Relaxed structures from a DFT study of N on O's site in a stack of monoclinic HfO2(010) between TiN(001) electrodes with 7.5 more O per nm²

They can include metastable forms and reference structures, such as a clean host or a free molecule. Learned potentials proposed many of the starting structures, and made any amorphous part.

A periodic cell (Hf56N60O128Ti60), relaxed in r2SCAN:
304
Lattice="10.59 0 0 3.6134 10.0883 0 0.1705 -0.6816 30.7804" pbc="T T T"
Ti 1.537 4.265 0.034
Ti 3.843 5.986 0.032
Ti 12.709 8.498 0.037
N 8.252 7.243 0.146
Ti 3.256 1.739 0.16
N 10.051 4.856 0.206
N 5.915 5.511 0.229
N 12.39 6.393 0.249
N 9.55 0.385 0.337
N 5.265 1.454 0.346
N 1.185 2.178 0.318
N 7.526 3.111 0.333
N 3.553 3.871 0.294
N 4.223 7.988 0.337
N 10.674 8.904 0.252
N 6.544 9.711 0.342
Ti 9.982 4.74 2.133
Ti 8.28 7.243 2.096
N 7.354 0.933 2.249
Ti 7.65 3.037 2.23
Ti 10.615 8.925 2.245
Ti 9.418 0.513 2.277
Ti 5.301 1.354 2.329
N 3.221 1.768 2.339
Ti 1.135 2.2 2.305
N 12.051 4.296 2.263
N 7.972 5.164 2.288
Ti 5.935 5.556 2.257
N 3.859 5.962 2.299
Ti 12.366 6.389 2.31
N 12.701 8.49 2.317
N 8.602 9.318 2.346
Ti 6.552 9.712 2.324
N 0.883 0.064 2.36
N 9.696 2.629 2.389
N 5.595 3.472 2.384
Ti 3.565 3.873 2.361
N 10.305 6.824 2.369
N 6.254 7.623 2.374
Ti 4.199 8.06 2.357
Ti 12.024 4.321 4.423
N 10.005 4.726 4.429
Ti 10.309 6.801 4.443
N 4.171 8.06 4.446
Ti 12.664 8.47 4.44
N 10.645 8.909 4.447
Ti 0.855 0.08 4.496
N 9.392 0.511 4.456
Ti 7.349 0.95 4.463
N 5.293 1.353 4.464
Ti 3.236 1.765 4.452
N 1.161 2.195 4.46
Ti 9.687 2.662 4.457
N 7.654 3.048 4.492
Ti 5.616 3.456 4.484
N 3.526 3.873 4.464
Ti 7.995 5.113 4.475
N 5.925 5.545 4.462
Ti 3.841 5.974 4.464
N 12.362 6.399 4.465
N 8.286 7.23 4.48
Ti 6.272 7.628 4.482
Ti 8.617 9.314 4.464
N 6.55 9.74 4.456
Ti 4.141 8.017 6.522
N 12.693 8.488 6.525
N 8.613 9.337 6.543
Ti 6.607 9.737 6.541
N 0.886 0.06 6.559
Ti 9.376 0.505 6.616
Ti 5.281 1.359 6.614
N 3.215 1.778 6.56
Ti 1.134 2.264 6.612
N 9.701 2.635 6.557
N 5.587 3.466 6.613
Ti 3.482 3.887 6.586
N 12.016 4.315 6.574
N 7.982 5.151 6.56
N 3.826 5.961 6.609
N 10.309 6.812 6.629
N 6.25 7.63 6.623
N 7.352 0.945 6.676
Ti 7.696 3.029 6.718
Ti 5.939 5.544 6.658
Ti 12.326 6.402 6.677
Ti 10.647 8.938 6.696
Ti 8.318 7.232 6.757
Ti 10 4.721 6.943
Ti 0.968 -0.123 8.533
N 9.451 0.296 8.588
N 5.182 1.426 8.581
N 1.215 2.12 8.608
N 3.464 3.923 8.603
N 5.802 5.582 8.61
N 4.182 8.022 8.628
N 10.65 8.931 8.636
N 6.561 9.703 8.609
N 7.561 3.041 8.723
N 12.378 6.534 8.666
N 8.281 7.429 8.716
N 9.994 4.891 8.815
Ti 3.845 5.989 8.845
Ti 5.515 3.436 8.873
Ti 6.263 7.633 8.938
Ti 7.415 0.924 9.08
Ti 3.203 1.757 9.189
Ti 10.232 6.918 9.31
Ti 12.71 8.431 9.307
Ti 12.15 4.036 9.525
Ti 8.497 9.588 9.452
Ti 8.119 4.673 9.772
Ti 10.296 1.692 9.94
O 0.845 0.396 10.488
O 6.352 0.419 10.518
O 3.703 0.735 10.735
O 8.628 1.165 10.743
O 2.705 2.978 10.674
O 5.489 3.329 10.661
O 3.896 5.906 10.818
O 11.31 7.843 10.799
O 6.045 7.96 10.819
O 10.87 3.104 10.911
O 9.32 6.166 10.934
O 11.972 5.287 10.994
O 6.874 5.561 10.972
O 13.638 8.42 11.021
O 8.576 8.594 11.102
O 8.546 3.71 11.214
Hf 5.153 4.815 11.957
Hf 4.828 9.111 11.951
Hf 10.263 9.184 12.046
Hf 10.296 4.745 12.058
Hf 12.891 6.798 12.099
Hf 7.623 7.04 12.152
Hf 3.13 1.902 12.339
Hf 8.343 2.073 12.521
O 1.537 0.78 12.971
O 6.834 0.841 13.106
O 4.514 3.263 13.267
O 11.426 5.874 13.342
O 6.147 5.965 13.291
O 3.525 5.679 13.419
O 3.73 8.213 13.437
O 6.381 8.426 13.399
O 11.695 8.358 13.402
O 1.934 3.191 13.513
O 9.812 3.282 13.494
O 8.79 5.727 13.487
O 9.059 8.274 13.499
O 9.481 0.798 13.635
O 7.137 3.317 13.588
O 4.176 0.794 13.713
Hf 11.123 1.923 14.427
Hf 5.745 1.97 14.475
Hf 4.987 6.997 14.547
Hf 10.281 6.986 14.564
Hf 3.12 4.192 14.87
Hf 7.645 9.243 14.907
Hf 12.937 9.236 14.88
Hf 8.425 4.224 14.965
O 0.462 0.2 15.557
O 5.731 0.24 15.624
O 4.788 5.29 15.653
O 10.065 5.315 15.722
O 1.699 2.821 16
O 4.34 2.827 15.959
O 6.992 2.835 16.039
O 9.654 2.82 16.022
O 3.54 7.863 16.038
O 6.203 7.891 15.973
O 11.505 7.899 15.974
O 8.844 7.867 16.065
O 8.389 0.248 16.342
O 2.161 5.318 16.269
O 7.442 5.346 16.314
O 3.08 0.242 16.363
Hf 5.778 4.232 17.07
Hf 11.085 4.203 17.071
Hf 4.968 9.272 17.069
Hf 10.273 9.28 17.074
Hf 3.089 1.956 17.486
Hf 8.391 1.958 17.5
Hf 7.565 7.015 17.524
Hf 12.856 6.99 17.503
O 1.368 0.904 18.169
O 6.682 0.895 18.198
O 5.855 5.941 18.217
O 11.165 5.925 18.217
O 4.517 3.339 18.514
O 9.814 3.343 18.542
O 1.876 3.347 18.618
O 7.167 3.356 18.63
O 3.698 8.388 18.554
O 6.347 8.399 18.609
O 8.998 8.399 18.564
O 11.649 8.383 18.611
O 3.212 5.925 18.939
O 8.505 5.932 18.948
O 4.015 0.903 18.973
O 9.315 0.891 18.975
Hf 5.739 1.962 19.653
Hf 11.031 1.954 19.654
Hf 4.912 7.008 19.657
Hf 10.214 7.003 19.654
Hf 3.143 4.221 20.088
Hf 8.437 4.219 20.094
Hf 7.618 9.271 20.09
Hf 12.91 9.262 20.093
O 0.434 0.229 20.765
O 5.72 0.244 20.777
O 4.847 5.299 20.801
O 10.144 5.295 20.802
O 1.711 2.83 21.131
O 7.002 2.834 21.14
O 6.184 7.874 21.121
O 11.478 7.87 21.131
O 4.359 2.834 21.178
O 9.653 2.823 21.178
O 3.54 7.883 21.225
O 8.836 7.885 21.206
O 2.201 5.292 21.526
O 7.487 5.297 21.528
O 3.068 0.232 21.561
O 8.364 0.231 21.561
Hf 5.793 4.229 22.235
Hf 11.085 4.214 22.226
Hf 4.966 9.262 22.256
Hf 10.259 9.268 22.255
Hf 3.089 1.949 22.663
Hf 8.379 1.945 22.675
Hf 7.569 7.022 22.67
Hf 12.862 7.004 22.682
O 1.364 0.888 23.376
O 6.657 0.886 23.4
O 5.912 5.899 23.472
O 11.213 5.881 23.45
O 9.803 3.349 23.672
O 4.514 3.353 23.685
O 6.361 8.403 23.733
O 9.004 8.401 23.739
O 1.853 3.322 23.762
O 7.14 3.323 23.767
O 3.71 8.401 23.781
O 11.651 8.384 23.762
O 8.601 5.923 24.017
O 4.011 0.915 24.144
O 9.29 0.89 24.144
O 3.291 5.927 24.054
Hf 10.994 1.961 24.828
Hf 4.94 7.031 24.848
Hf 10.238 7.003 24.819
Hf 5.7 1.971 24.857
Hf 3.074 4.232 25.17
Hf 8.348 4.267 25.168
Hf 7.567 9.3 25.301
Hf 12.881 9.269 25.322
O 10.86 0.334 26.05
O 5.587 0.319 26.111
O 9.548 2.951 26.222
O 6.172 7.997 26.216
O 1.633 2.803 26.334
O 6.903 2.885 26.33
O 4.311 3.009 26.278
O 9.831 5.496 26.261
O 4.509 5.553 26.287
O 8.852 7.943 26.296
O 11.524 7.877 26.26
O 12.474 5.257 26.394
O 7.201 5.35 26.395
O 3.573 7.976 26.454
O 8.168 0.287 26.693
O 2.906 0.384 26.657
Hf 10.274 9.119 27.339
Hf 5.021 9.287 27.353
Hf 10.984 4.162 27.52
Hf 5.705 4.412 27.583
Hf 8.304 2.082 27.672
Hf 2.794 6.481 27.723
Hf 8.284 6.521 27.733
Hf 3.16 2.127 27.791
O 10.016 2.633 28.613
O 11.644 5.715 28.635
O 4.909 2.823 28.716
O 6.581 5.928 28.703
O 9.929 7.497 28.742
O 9.221 5.054 28.842
O 0.589 0.286 28.933
O 1.909 3.303 28.907
O 7.243 3.417 28.906
O 4.018 5.365 28.89
O 7.645 8.145 28.89
O 12.963 7.942 29.038
O 5.22 8.167 29.042
O 6.282 -0.154 29.114
O 3.255 0.757 29.19
O 8.489 0.813 29.242
Ti 10.222 1.387 30.017
Ti 10.554 6.131 30.131
Ti 6.393 7.059 30.248
Ti 8.847 8.613 30.207
Ti 8.177 4.363 30.411
Ti 5.73 2.85 30.468
Ti 4.782 9.266 30.554
Ti 7.429 0.322 30.699
